Relaxed structures: Pbcn CaNb2O6(100) on P63/mmc MgMoN2(0001)

1 cell of CaNb2O6(100) on 4 of MgMoN2(0001), with [001] along [1-100]; the film is strained by +1.3% and −3.3% in the plane and +1.4% along its normal. The learned potential PET-MAD placed the film on the substrate, for up to three pairs of terminations. DFT then relaxed up to 6 Å on each side of the interface, with the rest of the substrate held and the rest of the film rigid, and the same atoms of each slab alone.

The interface (6 Ca, 20 Mg, 20 Mo, 40 N, 12 Nb and 36 O atoms), relaxed in r2SCAN+rVV10:
134
Lattice="0 5.0339 0 -5.8126 0 0 0 0 61.44" pbc="T T F"
Mg -5.808 0.036 6.523
Mg -2.902 0.036 6.523
N -4.357 4.212 7.696
N -1.451 4.212 7.696
N -5.811 1.663 7.764
N -2.904 1.663 7.764
Mo -2.906 3.339 8.938
Mo 0 3.339 8.938
Mo -4.359 0.851 9.005
Mo -1.452 0.851 9.005
N -4.358 4.181 10.244
N -1.452 4.181 10.244
N -5.812 1.691 10.285
N -2.906 1.691 10.285
Mg -4.359 2.523 11.583
Mg -1.452 2.523 11.583
Mg -5.811 5.031 11.578
Mg -2.905 5.031 11.578
N -4.359 0.839 12.922
N -1.453 0.839 12.922
N -2.906 3.356 12.922
N 0 3.356 12.922
Mo -2.906 1.678 14.215
Mo 0 1.678 14.215
Mo -4.359 4.195 14.215
Mo -1.453 4.195 14.215
N -4.359 0.839 15.507
N -1.453 0.839 15.507
N -2.906 3.356 15.507
N 0 3.356 15.507
Mg -2.906 0 16.841
Mg 0 0 16.841
Mg -4.359 2.517 16.841
Mg -1.453 2.517 16.841
N -2.906 1.678 18.174
N 0 1.678 18.174
N -4.359 4.195 18.174
N -1.453 4.195 18.174
Mo -4.359 0.839 19.467
Mo -1.453 0.839 19.467
Mo -2.906 3.356 19.467
Mo 0 3.356 19.467
N -2.906 1.678 20.759
N 0 1.678 20.759
N -4.359 4.195 20.759
N -1.453 4.195 20.759
Mg -2.906 0 22.093
Mg 0 0 22.093
Mg -4.359 2.517 22.093
Mg -1.453 2.517 22.093
N -4.359 0.839 23.427
N -1.453 0.839 23.427
N -2.906 3.356 23.427
N 0 3.356 23.427
Mo -2.906 1.678 24.719
Mo 0 1.678 24.719
Mo -4.359 4.195 24.719
Mo -1.453 4.195 24.719
N -4.359 0.839 26.011
N -1.453 0.839 26.011
N -2.906 3.356 26.011
N 0 3.356 26.011
Mg -2.907 0.003 27.358
Mg -0.001 0.002 27.357
Mg -4.36 2.514 27.361
Mg -1.455 2.513 27.361
N -2.906 1.665 28.695
N -0.004 1.672 28.694
N -4.362 4.203 28.669
N -1.455 4.205 28.677
Mo -2.905 3.358 29.943
Mo -4.369 0.832 29.986
Mo -1.448 0.831 30.001
Mo -0.006 3.365 29.951
N -0.006 1.708 31.242
N -4.368 4.167 31.188
N -1.454 4.154 31.218
N -2.902 1.722 31.261
Mg -4.426 2.544 32.469
Mg -1.337 2.525 32.624
Ca -2.956 0.01 32.753
O -2.859 3.109 33.867
O -1.299 0.906 33.98
O -5.543 3.494 34.028
O -4.423 1.068 34.145
Nb -0.136 0.036 35.014
Nb -3.869 2.549 35.326
O -4.152 4.27 36.249
O -5.556 1.718 36.297
O -2.653 1.729 36.506
O -1.191 4.235 36.461
Nb -3.006 0.071 37.7
Nb -0.822 2.608 37.685
O -1.516 1.103 38.675
O -2.305 3.625 38.681
O -4.26 0.609 38.842
O -5.387 3.114 38.852
Ca -3.529 2.341 40.194
Ca -0.316 4.86 40.191
O -5.396 1.554 41.544
O -4.269 4.082 41.538
O -2.328 1.068 41.712
O -1.533 3.58 41.711
Nb -0.821 2.109 42.703
Nb -3.036 4.627 42.706
O -1.171 0.466 43.888
O -2.71 2.986 43.885
O -4.074 0.466 44.095
O -5.617 2.988 44.097
Nb -3.727 2.108 45.281
Nb -0.132 4.626 45.277
O -5.233 1.065 46.27
O -4.441 3.577 46.274
O -2.488 1.557 46.44
O -1.363 4.087 46.45
Ca -0.622 2.341 47.789
Ca -3.22 4.861 47.792
O -1.357 0.609 49.142
O -2.478 3.116 49.135
O -4.424 1.103 49.309
O -5.213 3.625 49.304
Nb -0.113 0.062 50.305
Nb -3.715 2.571 50.294
O -5.571 1.692 51.52
O -4.042 4.199 51.466
O -2.651 1.696 51.663
O -1.092 4.213 51.722
Nb -2.962 0.056 52.802
Nb -0.757 2.562 52.959
O -2.297 3.619 53.815
O -1.602 1.171 53.934
O -4.215 0.517 53.986
O -5.371 3.062 54.17
Ca -3.496 2.287 54.95

The strained slab of Pbcn CaNb2O6(100) alone (6 Ca, 12 Nb and 36 O atoms), relaxed in r2SCAN+rVV10:
54
Lattice="0 5.0339 0 -5.8126 0 0 0 0 35.84" pbc="T T F"
Ca -3.27 4.807 6.981
O -1.4 0.569 7.739
O -2.541 3.045 7.937
O -5.158 3.705 7.977
O -4.478 1.123 8.08
Nb -0.202 0.064 8.952
Nb -3.804 2.579 9.112
O -5.667 1.702 10.192
O -4.109 4.215 10.253
O -1.19 4.217 10.391
O -2.724 1.689 10.45
Nb -3.052 0.066 11.619
Nb -0.839 2.591 11.606
O -1.546 1.115 12.605
O -2.334 3.637 12.611
O -4.289 0.62 12.772
O -5.416 3.126 12.781
Ca -3.558 2.353 14.124
Ca -0.345 4.872 14.121
O -5.425 1.566 15.474
O -4.298 4.094 15.468
O -2.357 1.079 15.642
O -1.563 3.591 15.64
Nb -0.851 2.121 16.633
Nb -3.065 4.639 16.636
O -1.2 0.477 17.818
O -2.739 2.998 17.815
O -4.104 0.478 18.025
O -5.646 2.999 18.027
Nb -3.756 2.12 19.211
Nb -0.161 4.637 19.206
O -5.262 1.077 20.2
O -4.471 3.589 20.204
O -2.517 1.569 20.37
O -1.392 4.099 20.38
Ca -0.651 2.353 21.719
Ca -3.249 4.872 21.722
O -1.386 0.621 23.072
O -2.507 3.128 23.065
O -4.453 1.114 23.239
O -5.242 3.637 23.234
Nb -0.142 0.073 24.235
Nb -3.744 2.583 24.224
O -4.071 4.211 25.396
O -5.6 1.704 25.45
O -2.681 1.708 25.592
O -1.121 4.224 25.652
Nb -2.992 0.068 26.732
Nb -0.787 2.574 26.889
O -2.326 3.63 27.744
O -4.244 0.529 27.915
O -1.631 1.183 27.864
O -5.4 3.074 28.1
Ca -3.525 2.298 28.88
